Relaxed structures from a DFT study of Ta on Hf's site in free-standing monolayer 1T-HfSe2

They can include metastable forms and reference structures, such as a clean host or a free molecule. Learned potentials proposed many of the starting structures, and made any amorphous part.

A slab (Hf35Se72Ta, charge +2, net moment 1 μB), relaxed in r2SCAN+rVV10:
108
Lattice="22.5286 0 0 -11.2643 19.5103 0 0 0 19" pbc="T T F"
Se 5.615 1.085 7.933
Se 9.382 1.088 7.943
Se 13.147 1.087 7.945
Se 16.914 1.084 7.938
Se 0.001 4.317 7.931
Se 3.746 4.321 7.934
Se 7.507 4.335 7.948
Se 15.022 4.334 7.949
Se 18.782 4.32 7.934
Se -1.88 7.58 7.928
Se 1.88 7.581 7.929
Se 5.634 7.584 7.942
Se 16.894 7.583 7.94
Se -3.76 10.837 7.932
Se 0.001 10.838 7.927
Se 3.761 10.839 7.936
Se 7.516 10.844 7.948
Se 15.011 10.844 7.944
Se -5.641 14.092 7.934
Se -1.879 14.093 7.928
Se 1.882 14.094 7.932
Se 5.641 14.094 7.94
Se 9.397 14.107 7.945
Se 13.13 14.106 7.94
Se -7.525 17.349 7.936
Se -3.759 17.349 7.933
Se 0.002 17.348 7.937
Se 3.762 17.349 7.938
Se 7.526 17.348 7.941
Se 1.81 1.044 7.957
Se 20.717 1.044 7.962
Se 11.265 4.338 7.953
Se 9.389 7.59 7.955
Se 13.14 7.589 7.954
Se 11.264 10.846 7.955
Se 11.263 17.418 7.961
Hf 3.78 0.002 9.488
Hf 7.521 0.001 9.498
Hf 11.267 0.001 9.5
Hf 15.014 0.001 9.5
Hf 18.759 0.004 9.494
Hf -1.885 3.265 9.492
Hf 1.882 3.269 9.493
Hf 5.634 3.255 9.503
Hf 9.388 3.255 9.51
Hf 13.14 3.254 9.511
Hf 16.89 3.256 9.504
Hf -3.757 6.508 9.492
Hf 0 6.51 9.478
Hf 3.759 6.51 9.493
Hf 7.512 6.504 9.51
Hf 11.265 6.504 9.517
Hf 15.017 6.505 9.51
Hf -5.631 9.754 9.497
Hf -1.877 9.758 9.484
Hf 1.877 9.758 9.485
Hf 5.632 9.755 9.501
Hf 9.388 9.752 9.515
Hf 13.141 9.754 9.514
Hf -7.503 12.998 9.5
Hf -3.751 13.006 9.486
Hf 0.001 13.007 9.484
Hf 3.752 13.007 9.492
Hf 7.505 12.999 9.503
Hf 11.262 13.001 9.515
Hf -9.373 16.234 9.496
Hf 9.372 16.242 9.505
Hf -5.624 16.257 9.482
Hf -1.874 16.257 9.488
Hf 1.876 16.257 9.492
Hf 5.626 16.259 9.49
Ta -11.252 19.497 9.491
Se 0.002 2.092 11.022
Se 3.738 2.157 11.048
Se -1.867 5.404 11.048
Se 1.866 5.404 11.05
Se -3.749 8.667 11.049
Se -0.001 8.663 11.042
Se -1.877 11.922 11.044
Se 1.876 11.922 11.046
Se -3.761 15.178 11.045
Se -0.001 15.174 11.048
Se -9.453 18.468 11.028
Se 9.456 18.468 11.029
Se 7.5 2.163 11.059
Se 11.264 2.164 11.064
Se 15.028 2.165 11.061
Se 18.792 2.16 11.052
Se 5.621 5.416 11.058
Se 9.383 5.418 11.07
Se 13.146 5.419 11.07
Se 16.907 5.417 11.058
Se 3.748 8.666 11.052
Se 7.504 8.673 11.066
Se 11.265 8.675 11.074
Se 15.026 8.674 11.064
Se -5.632 11.931 11.053
Se 5.632 11.93 11.058
Se 9.385 11.933 11.068
Se 13.145 11.933 11.065
Se -7.518 15.195 11.055
Se 3.76 15.178 11.051
Se 7.519 15.194 11.062
Se 11.268 15.196 11.057
Se -5.654 18.427 11.052
Se -1.885 18.424 11.054
Se 1.883 18.425 11.056
Se 5.653 18.429 11.056

A slab (Hf35Se72Ta, charge +1), relaxed in r2SCAN+rVV10:
108
Lattice="22.5286 0 0 -11.2643 19.5103 0 0 0 19" pbc="T T F"
Se -1.879 7.576 7.949
Se 1.879 7.575 7.949
Se -3.758 10.834 7.938
Se -0.001 10.833 7.931
Se 3.758 10.833 7.935
Se 7.515 10.842 7.943
Se 15.015 10.843 7.947
Se -5.642 14.094 7.938
Se -1.881 14.093 7.926
Se 1.879 14.093 7.924
Se 5.641 14.094 7.933
Se 9.398 14.111 7.948
Se 13.132 14.111 7.948
Se -3.763 17.354 7.94
Se -0.001 17.352 7.934
Se 3.763 17.353 7.934
Se 7.531 17.351 7.949
Se 1.813 1.049 7.987
Se 5.61 1.087 7.959
Se 9.378 1.089 7.954
Se 13.147 1.089 7.951
Se 16.917 1.087 7.951
Se 20.719 1.05 7.986
Se 0.003 4.317 7.963
Se 3.745 4.318 7.964
Se 7.503 4.331 7.966
Se 11.263 4.334 7.962
Se 15.024 4.332 7.961
Se 18.785 4.32 7.959
Se 5.631 7.578 7.953
Se 9.386 7.585 7.957
Se 13.142 7.585 7.957
Se 16.898 7.58 7.954
Se 11.265 10.846 7.952
Se -7.528 17.356 7.955
Se 11.265 17.421 7.978
Hf 3.779 0.001 9.518
Hf 7.521 0.002 9.512
Hf 11.266 0.001 9.503
Hf 15.012 0.001 9.503
Hf 18.755 0.002 9.508
Hf -1.885 3.267 9.522
Hf 1.883 3.271 9.528
Hf 5.636 3.256 9.53
Hf 9.389 3.255 9.522
Hf 13.139 3.255 9.519
Hf 16.889 3.258 9.522
Hf -3.758 6.508 9.513
Hf 0.001 6.512 9.502
Hf 3.76 6.511 9.515
Hf 7.513 6.505 9.519
Hf 11.265 6.504 9.518
Hf 15.016 6.506 9.518
Hf -5.631 9.753 9.503
Hf -1.877 9.758 9.494
Hf 1.876 9.758 9.492
Hf 5.631 9.754 9.5
Hf 9.388 9.751 9.509
Hf 13.142 9.753 9.512
Hf -7.502 12.998 9.502
Hf -3.751 13.006 9.486
Hf 0 13.007 9.478
Hf 3.75 13.006 9.482
Hf 7.503 12.997 9.495
Hf 11.262 12.998 9.514
Hf -9.373 16.233 9.511
Hf 9.368 16.238 9.517
Hf -5.624 16.256 9.489
Hf -1.875 16.257 9.484
Hf 1.874 16.257 9.482
Hf 5.623 16.256 9.483
Ta -11.255 19.495 9.503
Se -0.001 2.089 11.046
Se -1.875 11.928 11.044
Se 1.877 11.928 11.042
Se 5.63 11.932 11.05
Se -3.757 15.177 11.045
Se 0.001 15.175 11.039
Se 3.758 15.177 11.04
Se -9.458 18.464 11.046
Se 9.453 18.463 11.04
Se 3.742 2.156 11.076
Se 7.506 2.16 11.076
Se 11.266 2.161 11.07
Se 15.024 2.161 11.07
Se 18.786 2.157 11.069
Se -1.869 5.408 11.073
Se 1.869 5.41 11.076
Se 5.627 5.422 11.076
Se 9.386 5.421 11.076
Se 13.143 5.42 11.075
Se 16.902 5.419 11.073
Se -3.75 8.673 11.061
Se 0.001 8.671 11.056
Se 3.751 8.674 11.059
Se 7.506 8.678 11.065
Se 11.264 8.677 11.069
Se 15.023 8.677 11.067
Se -5.63 11.932 11.055
Se 9.382 11.931 11.061
Se 13.145 11.93 11.063
Se -7.514 15.19 11.063
Se 7.512 15.188 11.061
Se 11.266 15.189 11.063
Se -5.649 18.42 11.068
Se -1.88 18.42 11.057
Se 1.883 18.42 11.053
Se 5.649 18.422 11.059

A slab (Hf35Se72Ta, charge +1, net moment 2 μB), relaxed in r2SCAN+rVV10:
108
Lattice="22.5286 0 0 -11.2643 19.5103 0 0 0 19" pbc="T T F"
Se 1.819 1.053 7.947
Se 5.612 1.079 7.943
Se 9.381 1.082 7.946
Se 13.147 1.082 7.946
Se 16.916 1.078 7.942
Se 20.71 1.052 7.944
Se 0.001 4.322 7.93
Se 3.742 4.323 7.941
Se 7.502 4.331 7.946
Se 11.264 4.334 7.946
Se 15.027 4.331 7.945
Se 18.787 4.322 7.94
Se -1.875 7.582 7.944
Se 1.876 7.582 7.945
Se 5.629 7.584 7.946
Se 9.386 7.588 7.947
Se 13.142 7.588 7.947
Se 16.9 7.584 7.945
Se -3.755 10.84 7.946
Se 0 10.838 7.947
Se 3.755 10.839 7.947
Se 7.511 10.845 7.947
Se 11.264 10.848 7.948
Se 15.017 10.845 7.946
Se -5.637 14.096 7.947
Se -1.879 14.093 7.948
Se 1.879 14.092 7.948
Se 5.637 14.096 7.948
Se 9.393 14.11 7.945
Se 13.135 14.111 7.946
Se -7.524 17.349 7.934
Se -3.762 17.344 7.946
Se 0 17.343 7.947
Se 3.762 17.343 7.946
Se 7.524 17.348 7.934
Se 11.263 17.409 7.955
Hf 3.729 -0.001 9.5
Hf 7.499 0.001 9.502
Hf 11.265 0 9.503
Hf 15.032 0 9.502
Hf 18.801 0.001 9.498
Hf -1.868 3.232 9.495
Hf 1.868 3.236 9.496
Hf 5.619 3.243 9.5
Hf 9.383 3.249 9.501
Hf 13.145 3.248 9.501
Hf 16.908 3.244 9.498
Hf -3.749 6.494 9.5
Hf -0.001 6.49 9.499
Hf 3.751 6.496 9.501
Hf 7.507 6.5 9.503
Hf 11.265 6.502 9.503
Hf 15.022 6.501 9.502
Hf -5.631 9.754 9.503
Hf -1.878 9.752 9.504
Hf 1.877 9.752 9.503
Hf 5.632 9.755 9.504
Hf 9.387 9.757 9.504
Hf 13.141 9.759 9.503
Hf -7.513 13.013 9.503
Hf -3.758 13.009 9.504
Hf 0 13.007 9.505
Hf 3.757 13.01 9.504
Hf 7.512 13.013 9.503
Hf 11.263 13.02 9.505
Hf -9.393 16.272 9.505
Hf -5.643 16.267 9.503
Hf -1.88 16.262 9.506
Hf 1.88 16.262 9.506
Hf 5.642 16.268 9.503
Hf 9.391 16.272 9.504
Ta -11.262 19.505 9.498
Se 0 2.099 11.043
Se 3.739 2.16 11.066
Se 7.501 2.166 11.058
Se 11.265 2.168 11.06
Se 15.029 2.167 11.058
Se 18.79 2.159 11.065
Se -1.871 5.398 11.056
Se 1.871 5.399 11.057
Se 5.626 5.413 11.058
Se 9.385 5.417 11.06
Se 13.144 5.417 11.059
Se 16.903 5.412 11.057
Se -3.753 8.664 11.059
Se 0 8.66 11.058
Se 3.753 8.664 11.06
Se 7.509 8.67 11.061
Se 11.265 8.672 11.061
Se 15.02 8.67 11.06
Se -5.637 11.927 11.06
Se -1.879 11.922 11.06
Se 1.879 11.922 11.06
Se 5.637 11.927 11.061
Se 9.389 11.93 11.06
Se 13.14 11.929 11.06
Se -7.523 15.189 11.062
Se -3.764 15.18 11.06
Se 0 15.176 11.061
Se 3.764 15.18 11.06
Se 7.523 15.19 11.062
Se 11.264 15.189 11.07
Se -5.653 18.432 11.059
Se -1.884 18.429 11.06
Se 1.884 18.429 11.06
Se 5.654 18.433 11.058
Se -9.445 18.458 11.053
Se 9.446 18.458 11.051

A slab (Hf35Se72Ta, net moment 1 μB), relaxed in r2SCAN+rVV10:
108
Lattice="22.5286 0 0 -11.2643 19.5103 0 0 0 19" pbc="T T F"
Se 20.7 1.043 7.932
Se 9.379 1.085 7.95
Se 13.144 1.085 7.943
Se 16.908 1.083 7.93
Se 0.01 4.314 7.944
Se 15.025 4.332 7.943
Se 18.793 4.319 7.943
Se -1.872 7.578 7.944
Se 13.143 7.588 7.945
Se 16.903 7.584 7.945
Se -3.755 10.839 7.943
Se -0.004 10.834 7.945
Se 3.755 10.835 7.944
Se 7.512 10.841 7.944
Se 11.264 10.847 7.945
Se 15.018 10.847 7.946
Se -5.638 14.1 7.945
Se -1.884 14.09 7.945
Se 1.875 14.09 7.94
Se 5.635 14.089 7.937
Se 9.392 14.102 7.932
Se 13.136 14.116 7.945
Se -0.004 17.345 7.944
Se 3.755 17.346 7.936
Se 7.515 17.345 7.921
Se -7.523 17.361 7.944
Se 11.252 17.403 7.933
Se 1.818 1.051 7.98
Se 5.609 1.082 7.957
Se 3.741 4.318 7.958
Se 7.502 4.332 7.956
Se 11.264 4.335 7.95
Se 1.875 7.576 7.95
Se 5.629 7.581 7.95
Se 9.386 7.588 7.951
Se -3.766 17.346 7.951
Hf 7.508 -0.001 9.507
Hf 11.265 0.001 9.501
Hf 15.022 0.004 9.495
Hf 18.777 0.005 9.475
Hf -1.846 3.196 9.5
Hf 5.625 3.249 9.518
Hf 1.87 3.253 9.526
Hf 9.387 3.254 9.508
Hf 13.149 3.255 9.503
Hf 16.914 3.255 9.489
Hf -3.741 6.48 9.499
Hf -0.011 6.489 9.507
Hf 3.752 6.503 9.507
Hf 7.512 6.503 9.508
Hf 11.271 6.507 9.504
Hf 15.03 6.508 9.495
Hf -1.886 9.747 9.505
Hf -5.632 9.755 9.5
Hf 1.87 9.75 9.498
Hf 5.632 9.755 9.502
Hf 9.394 9.76 9.505
Hf 13.15 9.764 9.496
Hf -7.523 13.03 9.5
Hf -3.766 13.003 9.505
Hf -0.007 13.003 9.498
Hf 3.752 13.007 9.494
Hf 7.512 13.007 9.495
Hf 11.275 13.022 9.494
Hf -9.417 16.311 9.501
Hf -5.65 16.256 9.508
Hf -1.886 16.256 9.498
Hf 1.875 16.257 9.494
Hf 5.634 16.262 9.481
Hf 9.388 16.256 9.479
Ta -11.26 19.504 9.496
Hf -7.51 19.504 9.523
Se 15.031 2.165 11.05
Se 3.763 15.18 11.046
Se 7.522 15.194 11.044
Se 5.655 18.429 11.042
Se 9.447 18.462 11.019
Se 0.011 2.104 11.065
Se 18.788 2.149 11.054
Se 3.749 2.164 11.079
Se 7.509 2.165 11.065
Se 11.269 2.166 11.058
Se -1.873 5.395 11.054
Se 1.872 5.409 11.07
Se 5.629 5.421 11.065
Se 9.389 5.421 11.063
Se 13.149 5.421 11.057
Se 16.903 5.409 11.055
Se -3.755 8.663 11.054
Se 0 8.663 11.057
Se 3.752 8.67 11.058
Se 7.51 8.676 11.059
Se 11.269 8.677 11.058
Se 15.02 8.671 11.057
Se -5.639 11.927 11.055
Se -1.879 11.922 11.056
Se 1.878 11.923 11.052
Se 5.636 11.931 11.052
Se 9.389 11.935 11.052
Se 13.137 11.933 11.057
Se -7.528 15.192 11.056
Se -3.762 15.179 11.058
Se 0 15.175 11.052
Se 11.256 15.197 11.056
Se -5.645 18.427 11.07
Se -1.88 18.426 11.058
Se 1.885 18.426 11.052
Se -9.436 18.467 11.067

A slab (Hf35Se72Ta, net moment 3 μB), relaxed in r2SCAN+rVV10:
108
Lattice="22.5286 0 0 -11.2643 19.5103 0 0 0 19" pbc="T T F"
Se 1.821 1.067 7.94
Se 9.377 1.079 7.949
Se 13.145 1.079 7.942
Se 16.916 1.075 7.928
Se 20.69 1.059 7.893
Se 0.01 4.323 7.925
Se 3.745 4.324 7.941
Se 7.502 4.332 7.948
Se 11.264 4.334 7.944
Se 15.028 4.331 7.935
Se 18.791 4.322 7.927
Se -1.874 7.583 7.936
Se 1.876 7.582 7.943
Se 5.63 7.583 7.947
Se 13.143 7.589 7.945
Se 16.902 7.586 7.942
Se -3.757 10.845 7.945
Se -0.006 10.84 7.945
Se 3.755 10.839 7.945
Se 7.512 10.843 7.948
Se 11.264 10.848 7.95
Se 1.874 14.095 7.945
Se 5.636 14.094 7.945
Se 9.392 14.105 7.945
Se -0.006 17.341 7.946
Se 3.761 17.341 7.937
Se 7.526 17.339 7.928
Se 11.248 17.399 7.94
Se 5.604 1.078 7.956
Se 9.387 7.588 7.95
Se 15.017 10.851 7.95
Se -5.643 14.108 7.953
Se -1.887 14.096 7.951
Se 13.132 14.119 7.958
Se -3.775 17.343 7.953
Se -7.541 17.359 7.954
Ta -0.001 0.002 9.501
Hf 3.671 -0.001 9.524
Hf 11.264 0 9.501
Hf 15.058 0.003 9.493
Hf 18.858 0 9.477
Hf -1.834 3.179 9.475
Hf 1.869 3.24 9.497
Hf 5.619 3.229 9.502
Hf 9.385 3.238 9.496
Hf 13.157 3.239 9.49
Hf 16.929 3.232 9.475
Hf -0.012 6.483 9.498
Hf 3.751 6.495 9.5
Hf 7.511 6.493 9.505
Hf 11.274 6.498 9.501
Hf 15.037 6.496 9.49
Hf 18.791 6.467 9.492
Hf -1.89 9.747 9.505
Hf -5.632 9.755 9.501
Hf 1.869 9.752 9.496
Hf 5.632 9.755 9.501
Hf 9.396 9.758 9.507
Hf 13.154 9.763 9.498
Hf -7.527 13.043 9.51
Hf -3.773 13.014 9.512
Hf -0.01 13.012 9.502
Hf 3.754 13.017 9.497
Hf 7.513 13.015 9.502
Hf 11.276 13.027 9.504
Hf -5.665 16.278 9.527
Hf -1.892 16.271 9.512
Hf 1.879 16.273 9.506
Hf 5.646 16.281 9.499
Hf 9.396 16.27 9.501
Hf 13.098 16.33 9.525
Hf -3.794 19.507 9.509
Se 15.04 2.167 11.049
Se 18.806 2.151 11.048
Se -1.868 5.391 11.044
Se 16.908 5.402 11.049
Se 5.66 18.433 11.046
Se 0.016 2.112 11.062
Se 3.737 2.171 11.072
Se 7.503 2.169 11.065
Se 11.27 2.169 11.057
Se 1.872 5.404 11.056
Se 5.628 5.415 11.058
Se 9.39 5.414 11.057
Se 13.152 5.413 11.051
Se -3.753 8.659 11.052
Se 0.001 8.661 11.053
Se 3.752 8.666 11.055
Se 7.509 8.671 11.058
Se 11.27 8.67 11.058
Se 15.022 8.665 11.057
Se -5.638 11.924 11.061
Se -1.879 11.921 11.058
Se 1.878 11.922 11.052
Se 5.634 11.927 11.056
Se 9.388 11.928 11.059
Se 13.138 11.927 11.066
Se -7.527 15.188 11.075
Se -3.764 15.179 11.067
Se 0 15.177 11.058
Se 3.763 15.178 11.054
Se 7.52 15.187 11.06
Se 11.254 15.188 11.076
Se -5.651 18.435 11.074
Se -1.881 18.431 11.061
Se 1.888 18.431 11.053
Se 9.444 18.442 11.06
Se -9.426 18.451 11.107

A slab (Hf35Se72Ta, charge +1), relaxed in HSE06:
108
Lattice="22.623 0 0 -11.3115 19.5921 0 0 0 19" pbc="T T F"
Se 5.637 1.089 7.931
Se 9.421 1.092 7.941
Se 13.202 1.091 7.945
Se 16.985 1.087 7.937
Se 0 4.336 7.928
Se 3.762 4.339 7.932
Se 18.861 4.337 7.933
Se 7.538 4.353 7.946
Se 15.085 4.352 7.948
Se -1.888 7.613 7.93
Se 1.887 7.613 7.931
Se 5.657 7.616 7.942
Se 16.965 7.615 7.941
Se -3.776 10.883 7.936
Se 0 10.884 7.931
Se 3.776 10.885 7.939
Se 7.548 10.89 7.949
Se 15.074 10.889 7.946
Se -5.665 14.15 7.936
Se -1.887 14.152 7.932
Se 1.889 14.152 7.936
Se 5.664 14.152 7.943
Se 9.437 14.168 7.948
Se 13.183 14.165 7.942
Se -7.557 17.42 7.935
Se -3.775 17.421 7.934
Se 0.002 17.42 7.939
Se 3.776 17.421 7.94
Se 7.558 17.419 7.942
Se 1.811 1.042 7.954
Se 20.81 1.043 7.961
Se 11.312 4.355 7.951
Se 9.427 7.622 7.954
Se 13.195 7.621 7.953
Se 11.31 10.891 7.957
Se 11.309 17.496 7.96
Hf 3.797 0 9.486
Hf 7.553 0.002 9.495
Hf 11.314 0.001 9.5
Hf 15.076 0.002 9.501
Hf 18.836 0.001 9.492
Hf -1.889 3.277 9.489
Hf 1.889 3.283 9.489
Hf 5.658 3.271 9.501
Hf 9.427 3.269 9.507
Hf 13.195 3.268 9.509
Hf 16.964 3.269 9.503
Hf -3.773 6.534 9.491
Hf -0.002 6.538 9.479
Hf 3.774 6.537 9.491
Hf 7.544 6.531 9.507
Hf 11.312 6.53 9.513
Hf 15.079 6.531 9.508
Hf -5.654 9.792 9.499
Hf -1.885 9.799 9.487
Hf 1.884 9.799 9.487
Hf 5.654 9.795 9.502
Hf 9.427 9.792 9.516
Hf 13.194 9.793 9.514
Hf -7.534 13.048 9.501
Hf -3.767 13.061 9.489
Hf 0 13.061 9.49
Hf 3.767 13.062 9.495
Hf 7.534 13.051 9.504
Hf 11.309 13.055 9.517
Hf -9.409 16.3 9.497
Hf -5.647 16.324 9.482
Hf -1.883 16.324 9.49
Hf 1.882 16.325 9.494
Hf 5.647 16.326 9.491
Hf 9.408 16.307 9.509
Ta -11.297 19.571 9.478
Se 0.002 2.092 11.013
Se 3.751 2.165 11.042
Se 18.873 2.167 11.048
Se -1.875 5.424 11.047
Se 1.873 5.423 11.047
Se -0.001 8.698 11.043
Se -1.886 11.971 11.047
Se 1.883 11.971 11.05
Se -3.778 15.242 11.047
Se -9.501 18.549 11.023
Se -5.68 18.504 11.049
Se 9.504 18.551 11.024
Se 7.531 2.172 11.055
Se 11.311 2.173 11.061
Se 15.091 2.173 11.06
Se 5.644 5.438 11.056
Se 9.422 5.44 11.067
Se 13.2 5.441 11.068
Se 16.978 5.438 11.057
Se -3.765 8.702 11.05
Se 3.763 8.701 11.052
Se 7.535 8.708 11.064
Se 11.312 8.709 11.072
Se 15.088 8.709 11.063
Se -5.656 11.98 11.055
Se 5.656 11.979 11.06
Se 9.423 11.982 11.068
Se 13.2 11.982 11.066
Se -0.002 15.238 11.05
Se 3.776 15.243 11.053
Se -7.55 15.26 11.056
Se 7.549 15.258 11.064
Se 11.315 15.261 11.057
Se -1.895 18.503 11.053
Se 1.89 18.503 11.057
Se 5.678 18.506 11.056

A slab (Hf35Se72Ta, net moment 1 μB), relaxed in HSE06:
108
Lattice="22.623 0 0 -11.3115 19.5921 0 0 0 19" pbc="T T F"
Se 20.785 1.045 7.919
Se 13.195 1.09 7.937
Se 16.976 1.089 7.916
Se 18.877 4.336 7.941
Se 15.087 4.351 7.936
Se -1.876 7.607 7.941
Se 13.197 7.62 7.943
Se 16.975 7.617 7.942
Se -3.771 10.886 7.941
Se -0.005 10.877 7.938
Se 3.771 10.876 7.937
Se 7.544 10.883 7.94
Se 11.311 10.891 7.942
Se 15.083 10.895 7.947
Se -1.895 14.15 7.941
Se 1.881 14.147 7.929
Se 5.658 14.145 7.926
Se -5.663 14.164 7.947
Se 9.432 14.157 7.921
Se 13.194 14.178 7.949
Se -0.008 17.419 7.938
Se 3.768 17.418 7.924
Se 7.543 17.415 7.909
Se 11.3 17.474 7.922
Se 1.825 1.052 7.991
Se 5.631 1.088 7.97
Se 9.415 1.091 7.953
Se 0.02 4.327 7.951
Se 3.759 4.332 7.968
Se 7.534 4.35 7.963
Se 11.309 4.354 7.951
Se 1.884 7.603 7.951
Se 5.654 7.609 7.952
Se 9.425 7.619 7.953
Se -7.554 17.443 7.957
Se -3.786 17.421 7.956
Ta 0.001 -0.002 9.501
Hf 11.312 0 9.499
Hf 15.083 0.002 9.484
Hf 18.853 0.004 9.456
Hf -1.839 3.184 9.496
Hf 1.881 3.267 9.541
Hf 5.654 3.265 9.53
Hf 9.429 3.268 9.514
Hf 13.205 3.269 9.5
Hf 16.988 3.269 9.48
Hf -3.752 6.5 9.495
Hf -0.014 6.514 9.512
Hf 3.768 6.531 9.51
Hf 7.545 6.532 9.515
Hf 11.319 6.535 9.506
Hf 15.095 6.535 9.49
Hf -5.656 9.796 9.499
Hf -1.895 9.787 9.503
Hf 1.878 9.79 9.493
Hf 5.655 9.796 9.499
Hf 9.434 9.802 9.505
Hf 13.206 9.806 9.494
Hf -7.559 13.093 9.503
Hf -3.783 13.057 9.506
Hf -0.007 13.057 9.49
Hf 3.767 13.06 9.483
Hf 7.542 13.06 9.489
Hf 11.325 13.078 9.489
Hf -5.677 16.322 9.519
Hf -1.894 16.323 9.496
Hf 1.882 16.324 9.483
Hf 5.657 16.328 9.471
Hf 9.429 16.323 9.459
Hf -9.473 16.408 9.503
Hf -7.538 19.587 9.544
Hf -3.77 19.59 9.514
Se 18.865 2.149 11.043
Se 15.096 2.171 11.042
Se 1.886 11.974 11.045
Se 5.657 11.983 11.047
Se 9.427 11.988 11.048
Se 0.003 15.238 11.046
Se 3.776 15.242 11.036
Se 7.553 15.26 11.032
Se 11.292 15.264 11.049
Se 1.895 18.501 11.045
Se 5.679 18.505 11.029
Se 9.486 18.54 11.011
Se 0.012 2.117 11.078
Se 3.768 2.177 11.091
Se 7.545 2.174 11.075
Se 11.32 2.173 11.059
Se -1.883 5.413 11.051
Se 1.879 5.436 11.079
Se 5.654 5.448 11.074
Se 9.431 5.445 11.069
Se 13.207 5.442 11.055
Se 16.974 5.429 11.051
Se -3.771 8.698 11.051
Se 0 8.702 11.056
Se 3.768 8.709 11.059
Se 7.541 8.715 11.061
Se 11.317 8.714 11.058
Se 15.082 8.706 11.055
Se -5.663 11.975 11.055
Se -1.885 11.971 11.054
Se 13.188 11.984 11.058
Se -3.774 15.24 11.061
Se -7.564 15.255 11.059
Se -9.472 18.545 11.082
Se -5.665 18.503 11.084
Se -1.884 18.501 11.061

A slab (Hf35Se72Ta, charge -1, net moment 2 μB), relaxed in r2SCAN+rVV10:
108
Lattice="22.5286 0 0 -11.2643 19.5103 0 0 0 19" pbc="T T F"
Se 1.824 1.067 7.942
Se 9.376 1.078 7.949
Se 13.145 1.079 7.94
Se 16.916 1.073 7.924
Se 20.693 1.058 7.89
Se 0.012 4.322 7.924
Se 3.745 4.323 7.942
Se 7.502 4.331 7.946
Se 11.265 4.333 7.941
Se 15.027 4.331 7.93
Se 18.793 4.324 7.923
Se -1.872 7.585 7.935
Se 1.876 7.582 7.943
Se 5.63 7.583 7.946
Se 9.387 7.588 7.948
Se 13.145 7.589 7.941
Se 16.903 7.588 7.939
Se -3.756 10.846 7.947
Se -0.005 10.84 7.947
Se 3.755 10.839 7.945
Se 7.513 10.843 7.946
Se 11.265 10.849 7.948
Se 15.019 10.852 7.95
Se 1.874 14.095 7.947
Se 5.636 14.094 7.944
Se 9.394 14.105 7.944
Se -0.006 17.34 7.947
Se 3.76 17.34 7.936
Se 7.527 17.338 7.926
Se 11.251 17.397 7.939
Se 5.604 1.076 7.958
Se -5.642 14.108 7.957
Se -1.887 14.096 7.955
Se 13.134 14.12 7.96
Se -3.775 17.342 7.957
Se -7.538 17.358 7.959
Hf 11.264 0 9.499
Hf 15.055 0.004 9.491
Hf 18.855 0.004 9.471
Hf -1.832 3.178 9.47
Hf 1.868 3.235 9.5
Hf 5.618 3.228 9.5
Hf 9.385 3.239 9.494
Hf 13.156 3.24 9.487
Hf 16.928 3.236 9.464
Hf -0.012 6.481 9.497
Hf 3.75 6.492 9.499
Hf 7.51 6.493 9.502
Hf 11.273 6.499 9.495
Hf 15.037 6.498 9.486
Hf 18.79 6.469 9.487
Hf -1.888 9.746 9.505
Hf 1.87 9.75 9.496
Hf -5.632 9.756 9.499
Hf 5.632 9.754 9.499
Hf 9.396 9.76 9.504
Hf 13.153 9.765 9.495
Hf -7.525 13.043 9.512
Hf -3.772 13.013 9.514
Hf -0.008 13.011 9.504
Hf 3.755 13.016 9.497
Hf 7.515 13.016 9.499
Hf 11.277 13.029 9.502
Hf -9.43 16.33 9.529
Hf -5.664 16.277 9.533
Hf -1.892 16.27 9.513
Hf 1.879 16.272 9.506
Hf 5.644 16.283 9.496
Hf 9.392 16.273 9.502
Ta -11.261 19.505 9.497
Hf -7.591 19.507 9.528
Hf -3.792 19.507 9.51
Se 15.041 2.169 11.043
Se 18.804 2.151 11.039
Se -1.869 5.39 11.039
Se 13.152 5.415 11.045
Se 16.907 5.401 11.042
Se -3.754 8.658 11.049
Se 5.661 18.434 11.04
Se 0.014 2.112 11.057
Se 3.738 2.172 11.072
Se 7.504 2.171 11.063
Se 11.27 2.17 11.052
Se 1.871 5.405 11.055
Se 5.629 5.416 11.054
Se 9.39 5.416 11.052
Se 0 8.661 11.051
Se 3.753 8.667 11.052
Se 7.51 8.671 11.054
Se 11.27 8.67 11.053
Se 15.021 8.665 11.053
Se -5.638 11.923 11.061
Se -1.88 11.921 11.058
Se 1.878 11.922 11.052
Se 5.635 11.927 11.053
Se 9.388 11.928 11.056
Se 13.137 11.926 11.064
Se -7.527 15.187 11.077
Se -3.762 15.179 11.07
Se 0 15.178 11.059
Se 3.764 15.179 11.052
Se 7.519 15.188 11.056
Se 11.253 15.188 11.074
Se -5.651 18.436 11.076
Se -1.881 18.432 11.06
Se 1.888 18.433 11.051
Se 9.442 18.445 11.055
Se -9.427 18.451 11.11
